Relaxed structures from a DFT study of S on As's site at the Ga core of the 90° Shockley partial in GaAs (F-43m)

They can include metastable forms and reference structures, such as a clean host or a free molecule. Learned potentials proposed many of the starting structures, and made any amorphous part.

The defect in the dipole's cell (As287Ga288S, charge +1), relaxed in r2SCAN:
576
Lattice="19.6274 -19.6999 0.0151 21.968 19.6999 -0.0305 0 0 16.0337" pbc="T T T"
Ga 22.723 -15.996 0.01
As 15.679 -13.529 0.01
As 22.623 -13.539 0.007
Ga 18.001 -12.708 0.011
As 10.98 -10.25 0.021
As 17.968 -10.246 0.008
Ga 20.29 -9.435 0.006
As 20.325 -6.975 0.006
As 27.201 -6.993 -0.001
Ga 22.643 -6.154 0.003
Ga 29.505 -6.206 0.018
Ga 8.594 -6.116 0.014
Ga 15.694 -6.131 0.013
As 8.501 -3.659 0.015
As 22.765 -3.693 0
As 29.561 -3.747 0.012
Ga 3.808 -2.864 0.014
Ga 18.197 -2.87 0.006
Ga 25.085 -2.864 -0.007
As 18.502 -0.424 0.006
Ga 1.104 0.418 0.021
Ga 20.843 0.431 -0.002
As 35.445 2.827 0.003
As 21.141 2.875 -0.005
As 14.377 2.983 -0.007
Ga 23.476 3.712 -0.006
Ga 37.757 3.712 -0.013
As 30.602 6.107 0.03
As 16.711 6.192 0.003
As 23.582 6.165 -0.003
Ga 19.007 6.995 -0.005
Ga 25.914 6.979 0.002
Ga 32.939 6.959 -0.001
As 12.134 9.406 -0.014
As 19.023 9.439 0.002
As 25.947 9.439 -0.002
Ga 14.428 10.204 0.024
Ga 21.321 10.267 -0.007
Ga 28.273 10.263 0.01
As 21.28 12.721 -0.01
As 28.246 12.727 -0.007
Ga 16.686 13.464 -0.01
Ga 23.582 13.545 -0.013
As 23.472 16 -0.022
Ga 18.847 16.799 -0.021
As 3.447 -0.414 0.077
Ga 7.917 0.405 0.057
Ga 30.588 3.621 0.085
As 14.402 12.642 0.068
Ga 31.871 -3.018 0.215
Ga 13.876 0.597 0.265
As 32.427 -0.628 0.724
Ga 11.638 0.594 1.334
As 34.721 -0.617 1.741
As 12.222 -3.56 1.849
Ga 12.179 -6.058 1.942
As 28.788 -0.477 1.948
Ga 24.329 0.43 1.932
As 10.98 2.924 1.887
Ga 8.702 7.008 1.943
As 16.982 -16.814 2.011
Ga 19.287 -15.983 2.015
As 19.169 -13.53 2.012
As 26.046 -13.509 1.989
Ga 14.472 -12.745 2.016
Ga 21.476 -12.715 2.009
As 14.465 -10.261 2.009
As 21.439 -10.259 2.007
As 28.306 -10.262 1.988
Ga 30.615 -9.514 2
Ga 9.818 -9.388 2.029
Ga 16.799 -9.434 2.014
Ga 23.742 -9.435 2.006
As 30.605 -7.086 2.007
As 16.841 -6.96 2.019
As 23.769 -6.983 2.005
As 9.827 -6.892 2.015
Ga 19.181 -6.156 2.012
Ga 26.075 -6.177 2.001
As 5.024 -3.669 2.026
As 19.31 -3.694 2.018
As 26.166 -3.72 1.998
Ga 35.103 -3.036 2.008
Ga 14.663 -2.857 1.992
Ga 21.649 -2.86 2.002
Ga 28.47 -2.935 2.012
As 21.97 -0.41 1.985
Ga 17.504 0.44 2.035
Ga 39.27 0.432 1.971
As 4.239 2.872 1.999
As 17.705 2.887 2.002
As 24.638 2.875 1.987
Ga 34.156 3.574 2.008
Ga 20.027 3.702 2.002
Ga 27.013 3.673 1.997
Ga 6.494 3.751 1.961
Ga 13.217 3.82 1.954
As 27.09 6.142 2
As 34.101 6.076 1.995
As 13.273 6.235 1.999
As 20.125 6.156 2.002
Ga 29.438 6.946 2.04
Ga 15.575 6.986 2.009
Ga 22.436 6.989 2.002
As 15.581 9.42 2.024
As 22.471 9.447 2
As 29.464 9.435 2.014
Ga 17.871 10.242 2.007
Ga 24.786 10.273 2
As 17.83 12.688 2.006
As 24.76 12.734 1.995
Ga 20.115 13.525 1.995
Ga 27.078 13.57 2.001
As 20.003 15.978 1.983
Ga 22.283 16.818 1.98
As 21.957 19.274 1.985
Ga 32.889 -6.305 2.115
Ga 7.342 -2.79 2.059
S 15.227 -0.408 2.09
Ga 4.647 0.425 2.064
As 31.708 2.772 2.137
As 32.852 -3.874 2.239
As 7.035 -0.338 2.197
Ga 31.032 0.397 2.453
As 11.772 -0.384 3.632
Ga 11.178 -2.775 3.927
As 38.073 -0.429 3.913
Ga 27.644 0.406 3.902
Ga 35.69 0.415 3.879
As 14.3 2.859 3.934
Ga 9.863 3.797 3.922
As 9.849 6.227 3.937
As 20.44 -16.822 4.017
Ga 22.731 -15.994 4.02
As 15.676 -13.541 4.015
As 22.618 -13.544 4.014
Ga 17.999 -12.717 4.014
Ga 24.909 -12.723 4.007
As 10.981 -10.26 4.026
As 17.97 -10.256 4.013
As 24.865 -10.277 4.008
Ga 27.16 -9.482 3.997
Ga 13.304 -9.39 4.005
Ga 20.291 -9.442 4.011
As 20.328 -6.983 4.011
As 27.158 -7.048 4.005
As 13.32 -6.897 3.984
Ga 29.467 -6.339 4.011
Ga 22.642 -6.156 4.007
Ga 15.672 -6.106 4.011
Ga 8.671 -6.004 4.029
As 29.458 -3.923 4.001
As 36.234 -3.768 4.031
As 22.761 -3.699 4.004
As 15.779 -3.619 4.041
As 8.694 -3.495 4.03
Ga 3.783 -2.876 4.018
Ga 18.17 -2.852 4.016
Ga 25.076 -2.877 3.998
As 3.444 -0.421 4.017
As 25.344 -0.423 3.972
Ga 1.125 0.423 3.994
Ga 20.863 0.43 4.01
As 28.149 2.829 4.024
As 21.154 2.877 4.003
As 35.415 2.858 3.996
As 7.582 2.991 3.988
Ga 16.59 3.694 4.013
Ga 23.491 3.707 3.994
Ga 37.754 3.7 3.978
As 16.682 6.143 4.012
As 23.596 6.168 4
Ga 32.941 6.945 4.008
Ga 12.138 7.011 4.002
Ga 18.983 6.965 4.007
Ga 25.928 6.99 4.001
As 12.13 9.438 4.008
As 19.011 9.415 4.006
As 25.97 9.46 4
Ga 14.437 10.193 4.037
Ga 21.309 10.253 4.005
Ga 28.301 10.302 4.01
As 21.271 12.708 3.999
As 28.305 12.787 3.999
Ga 16.686 13.481 4.018
Ga 23.572 13.534 3.996
As 23.454 15.988 3.986
Ga 18.849 16.819 3.98
As 18.495 -0.406 4.074
Ga 14.039 0.405 4.064
Ga 30.571 3.612 4.132
As 30.596 6.099 4.072
As 14.421 12.621 4.078
Ga 31.667 -3.046 4.243
Ga 8.08 0.601 4.279
As 31.15 -0.641 4.771
Ga 10.32 0.598 5.332
As 28.847 -0.625 5.762
As 34.774 -0.481 5.927
Ga 39.248 0.421 5.928
As 10.946 2.919 5.903
As 16.959 -16.823 6.016
Ga 19.272 -15.994 6.02
As 19.16 -13.538 6.022
As 26.045 -13.507 6.023
Ga 14.508 -12.701 6.018
Ga 21.469 -12.723 6.02
As 21.43 -10.267 6.018
As 28.309 -10.265 6
As 14.483 -10.232 6.006
Ga 30.61 -9.489 6.029
Ga 9.816 -9.395 6.031
Ga 16.813 -9.417 6.011
Ga 23.732 -9.446 6.01
As 30.603 -7.059 6.038
As 16.848 -6.951 6.005
As 23.754 -6.995 6.014
As 9.825 -6.903 6.03
Ga 19.186 -6.152 6.011
Ga 26.059 -6.206 6.011
Ga 12.171 -6.06 6.012
As 26.125 -3.759 6.011
As 4.999 -3.698 6.014
As 19.315 -3.694 6.011
As 12.225 -3.571 6.014
Ga 28.425 -3.031 5.986
Ga 21.652 -2.862 6.008
Ga 35.076 -2.945 6.018
Ga 7.304 -2.809 6.017
As 21.972 -0.414 6.01
Ga 24.297 0.44 5.992
As 4.236 2.878 6.011
As 17.702 2.87 6.016
As 24.619 2.884 6.007
Ga 13.237 3.696 5.966
Ga 20.02 3.695 6.007
Ga 26.977 3.7 6
Ga 34.235 3.691 6.038
Ga 6.501 3.753 6.016
As 13.263 6.147 5.983
As 20.125 6.152 6.009
As 27.077 6.161 6.013
As 34.154 6.154 6.011
Ga 8.709 6.997 5.96
Ga 15.555 6.96 6.019
Ga 22.437 6.98 6.004
Ga 29.421 6.973 6.049
As 15.574 9.4 6.038
As 22.47 9.437 6.006
As 29.456 9.45 6.022
Ga 17.868 10.222 6.011
Ga 24.785 10.26 6.004
As 17.838 12.667 6.01
As 24.751 12.718 5.999
Ga 20.115 13.53 6.002
Ga 27.066 13.548 5.997
As 20.004 15.988 5.989
Ga 22.286 16.828 5.989
As 21.974 19.287 5.964
Ga 32.897 -6.293 6.092
Ga 14.629 -2.786 6.073
As 6.758 -0.398 6.089
Ga 4.474 0.416 6.052
Ga 17.332 0.431 6.085
As 32.865 -3.859 6.172
As 14.948 -0.339 6.194
As 31.908 2.825 6.152
Ga 32.548 0.442 6.46
As 10.201 -0.391 7.638
Ga 10.807 -2.777 7.92
As 25.497 -0.42 7.936
Ga 27.894 0.418 7.896
Ga 35.928 0.391 7.882
Ga 9.873 3.769 7.925
As 20.431 -16.822 8.026
Ga 22.723 -15.995 8.025
As 15.679 -13.529 8.027
As 22.623 -13.538 8.024
Ga 18 -12.705 8.027
Ga 24.906 -12.681 8.015
As 10.979 -10.252 8.038
As 17.966 -10.242 8.022
As 24.878 -10.237 8.016
Ga 13.312 -9.418 8.015
Ga 20.288 -9.432 8.022
Ga 27.182 -9.441 8.004
As 20.321 -6.972 8.022
As 27.2 -6.993 8.016
As 13.352 -6.944 7.993
Ga 22.64 -6.152 8.018
Ga 29.504 -6.206 8.036
Ga 8.592 -6.117 8.035
Ga 15.699 -6.141 8.019
As 36.226 -3.795 8.005
As 8.5 -3.661 8.035
As 15.83 -3.683 8.018
As 22.761 -3.69 8.017
As 29.56 -3.748 8.03
Ga 3.809 -2.863 8.03
Ga 18.189 -2.867 8.02
Ga 25.082 -2.863 8.009
As 18.536 -0.424 8.022
As 38.224 -0.435 7.965
Ga 1.106 0.419 8.036
Ga 20.856 0.427 8.002
As 35.445 2.827 8.02
As 7.631 2.878 7.997
As 21.145 2.874 8.014
As 28.184 2.857 7.982
As 14.367 2.999 8.006
Ga 23.476 3.712 8.01
Ga 37.757 3.713 8.004
Ga 16.646 3.758 8.02
As 30.601 6.106 8.047
As 9.843 6.201 7.958
As 16.714 6.19 8.022
As 23.584 6.166 8.014
Ga 12.141 6.969 7.987
Ga 19.007 6.996 8.015
Ga 25.913 6.979 8.018
Ga 32.938 6.958 8.016
As 12.135 9.401 8
As 19.024 9.441 8.019
As 25.947 9.439 8.015
Ga 14.429 10.203 8.042
Ga 21.321 10.268 8.01
Ga 28.272 10.262 8.027
As 21.28 12.722 8.007
As 28.245 12.726 8.011
Ga 16.686 13.464 8.007
Ga 23.583 13.546 8.004
As 23.472 16.001 7.994
Ga 18.847 16.8 7.996
As 3.45 -0.413 8.091
Ga 7.909 0.399 8.073
Ga 30.586 3.62 8.101
As 14.403 12.642 8.084
Ga 31.87 -3.018 8.232
Ga 13.885 0.625 8.291
As 32.426 -0.628 8.741
Ga 11.641 0.609 9.321
As 34.72 -0.616 9.758
As 12.238 -3.569 9.87
Ga 24.326 0.429 9.949
As 10.971 2.929 9.91
As 16.982 -16.813 10.028
Ga 19.287 -15.98 10.031
As 19.168 -13.526 10.029
As 26.046 -13.507 10.004
Ga 14.471 -12.744 10.033
Ga 21.475 -12.713 10.026
As 14.465 -10.261 10.026
As 21.437 -10.257 10.024
As 28.306 -10.262 10.003
Ga 30.617 -9.517 10.016
Ga 9.815 -9.39 10.046
Ga 16.799 -9.431 10.032
Ga 23.74 -9.433 10.023
As 30.606 -7.089 10.024
As 16.838 -6.962 10.037
As 23.766 -6.98 10.022
As 9.826 -6.897 10.033
Ga 19.176 -6.152 10.029
Ga 26.072 -6.176 10.017
Ga 12.174 -6.052 9.961
As 5.022 -3.668 10.043
As 19.304 -3.691 10.035
As 26.162 -3.718 10.015
Ga 35.103 -3.036 10.024
Ga 21.642 -2.856 10.019
Ga 28.467 -2.935 10.029
Ga 14.676 -2.807 9.998
As 28.783 -0.476 9.965
As 21.971 -0.408 10.002
Ga 17.499 0.417 10.049
Ga 39.272 0.433 9.987
As 4.238 2.873 10.015
As 17.721 2.872 10.021
As 24.638 2.875 10.003
Ga 34.154 3.574 10.025
Ga 20.024 3.705 10.02
Ga 27.011 3.672 10.014
Ga 6.492 3.753 9.976
Ga 13.211 3.819 9.982
As 27.089 6.141 10.017
As 34.1 6.075 10.011
As 13.273 6.235 10.016
As 20.13 6.158 10.019
Ga 8.704 7.008 9.959
Ga 15.575 6.987 10.026
Ga 22.438 6.992 10.019
As 15.582 9.421 10.041
As 22.473 9.448 10.017
As 29.462 9.432 10.031
Ga 17.871 10.243 10.024
Ga 24.787 10.274 10.017
As 17.831 12.689 10.023
As 24.76 12.734 10.012
Ga 20.116 13.526 10.012
Ga 27.077 13.571 10.018
As 20.004 15.979 10
Ga 22.283 16.819 9.997
As 21.959 19.276 10.001
Ga 32.889 -6.305 10.131
Ga 7.341 -2.791 10.08
As 15.211 -0.399 10.081
Ga 4.647 0.425 10.081
Ga 29.437 6.945 10.057
As 7.032 -0.338 10.217
As 31.706 2.771 10.154
As 32.852 -3.874 10.256
Ga 31.028 0.396 10.469
As 11.757 -0.363 11.65
Ga 11.182 -2.751 11.927
As 38.074 -0.428 11.93
Ga 27.64 0.405 11.921
Ga 35.691 0.416 11.896
Ga 9.857 3.803 11.936
As 20.44 -16.821 12.034
Ga 22.732 -15.993 12.037
As 15.676 -13.54 12.032
As 22.618 -13.543 12.03
Ga 17.998 -12.713 12.033
Ga 24.909 -12.722 12.022
As 10.98 -10.262 12.043
As 17.968 -10.251 12.033
As 24.864 -10.276 12.023
Ga 27.16 -9.482 12.013
Ga 13.302 -9.389 12.022
Ga 20.289 -9.439 12.029
As 20.324 -6.98 12.029
As 27.157 -7.048 12.021
As 13.321 -6.899 11.999
Ga 29.467 -6.339 12.026
Ga 22.639 -6.153 12.025
Ga 15.676 -6.11 12.038
Ga 8.67 -6.002 12.043
As 29.458 -3.923 12.016
As 36.235 -3.768 12.048
As 22.757 -3.697 12.022
As 15.777 -3.642 12.046
As 8.696 -3.493 12.046
Ga 3.783 -2.875 12.035
Ga 25.072 -2.876 12.016
Ga 18.159 -2.847 12.035
As 3.446 -0.42 12.036
As 25.338 -0.422 11.994
Ga 1.127 0.424 12.012
Ga 20.874 0.426 12.039
As 28.147 2.828 12.042
As 14.29 2.87 11.971
As 21.159 2.875 12.018
As 35.415 2.859 12.012
As 7.575 2.997 12.005
Ga 16.583 3.69 12.013
Ga 23.491 3.708 12.012
Ga 37.754 3.701 11.995
As 16.683 6.142 12.027
As 9.847 6.232 11.956
As 23.598 6.168 12.016
Ga 32.94 6.945 12.025
Ga 12.138 7.009 12.02
Ga 18.983 6.966 12.021
Ga 25.928 6.991 12.018
As 12.131 9.436 12.026
As 19.012 9.416 12.023
As 25.97 9.46 12.017
Ga 21.309 10.254 12.021
Ga 28.3 10.303 12.026
As 21.271 12.708 12.016
As 28.305 12.787 12.015
Ga 16.687 13.482 12.035
Ga 23.572 13.535 12.013
As 23.454 15.989 12.003
Ga 18.849 16.819 11.996
As 18.526 -0.406 12.089
Ga 14.047 0.404 12.068
Ga 30.569 3.612 12.149
As 30.596 6.098 12.089
Ga 14.438 10.193 12.053
As 14.421 12.622 12.095
Ga 31.666 -3.046 12.259
Ga 8.067 0.609 12.303
As 31.149 -0.641 12.787
Ga 10.309 0.607 13.335
As 28.846 -0.626 13.778
As 34.774 -0.48 13.943
Ga 39.248 0.421 13.944
As 10.941 2.924 13.918
As 16.959 -16.823 14.033
Ga 19.272 -15.994 14.037
As 19.16 -13.538 14.039
As 26.044 -13.504 14.041
Ga 14.508 -12.701 14.036
Ga 21.469 -12.723 14.036
As 21.43 -10.267 14.035
As 28.308 -10.264 14.018
As 14.483 -10.231 14.023
Ga 30.609 -9.488 14.045
Ga 9.816 -9.394 14.046
Ga 16.812 -9.415 14.037
Ga 23.733 -9.446 14.027
As 23.754 -6.995 14.03
As 9.825 -6.902 14.044
As 16.848 -6.949 14.035
Ga 19.186 -6.151 14.033
Ga 26.06 -6.206 14.027
Ga 12.169 -6.056 14.021
As 26.125 -3.759 14.027
As 4.998 -3.698 14.031
As 19.314 -3.693 14.027
As 12.222 -3.567 14.018
Ga 28.425 -3.031 14.002
Ga 21.651 -2.862 14.029
Ga 35.076 -2.945 14.034
Ga 7.302 -2.81 14.028
As 21.971 -0.414 14.044
Ga 24.297 0.44 14.02
As 4.234 2.878 14.03
As 17.703 2.871 14.021
As 24.619 2.884 14.026
Ga 13.233 3.702 13.985
Ga 20.021 3.695 14.016
Ga 26.977 3.7 14.019
Ga 6.498 3.757 14.033
As 13.26 6.152 14.011
As 20.125 6.151 14.024
As 27.077 6.161 14.03
As 34.154 6.154 14.028
Ga 8.708 6.998 13.978
Ga 15.553 6.96 14.03
Ga 22.437 6.98 14.02
As 22.47 9.437 14.023
As 29.456 9.451 14.039
Ga 17.868 10.222 14.027
Ga 24.785 10.26 14.021
As 17.838 12.667 14.026
As 24.751 12.718 14.015
Ga 20.115 13.53 14.018
Ga 27.066 13.548 14.013
As 20.004 15.988 14.005
Ga 22.286 16.828 14.006
As 21.974 19.287 13.981
As 30.603 -7.058 14.054
Ga 32.897 -6.293 14.108
Ga 14.627 -2.785 14.061
As 6.757 -0.4 14.114
Ga 4.473 0.416 14.074
Ga 17.331 0.432 14.075
Ga 34.235 3.691 14.054
Ga 29.421 6.974 14.065
As 15.574 9.4 14.054
As 32.865 -3.859 14.189
As 14.946 -0.341 14.223
As 31.908 2.825 14.168
Ga 32.548 0.442 14.476
As 10.218 -0.377 15.653
Ga 10.804 -2.767 15.913
Ga 27.899 0.418 15.914
Ga 35.928 0.391 15.899
Ga 9.873 3.769 15.937
As 20.431 -16.823 16.043
Ga 24.905 -12.682 16.033
As 24.878 -10.238 16.033
Ga 13.314 -9.418 16.032
Ga 27.182 -9.441 16.021
As 13.352 -6.941 16.005
As 36.225 -3.795 16.021
As 15.828 -3.654 16.029
As 25.504 -0.422 15.956
As 38.224 -0.436 15.981
As 7.631 2.881 16.014
As 28.186 2.857 15.999
Ga 16.649 3.764 16.018
As 9.842 6.201 15.978
Ga 12.138 6.976 16.007
